Relaxed structures from a DFT study of gaseous NiCl2; name: nickel dichloride

They can include metastable forms and fragments. An ion may have rearranged or come apart. Learned potentials proposed many of the starting structures.

The cation of NiCl2 (2 Cl and 1 Ni atoms, charge +1, doublet), relaxed in ωB97X-D3(BJ):
3
pbc="F F F"
Ni -0.633 -0.424 -0.833
Cl -0.756 0.484 1.092
Cl 1.388 -0.059 -0.26

The anion of NiCl2 (2 Cl and 1 Ni atoms, charge -1, doublet), relaxed in ωB97X-D3(BJ):
3
pbc="F F F"
Ni 0.002 0.001 0.004
Cl -1.805 0.463 1.09
Cl 1.802 -0.464 -1.093
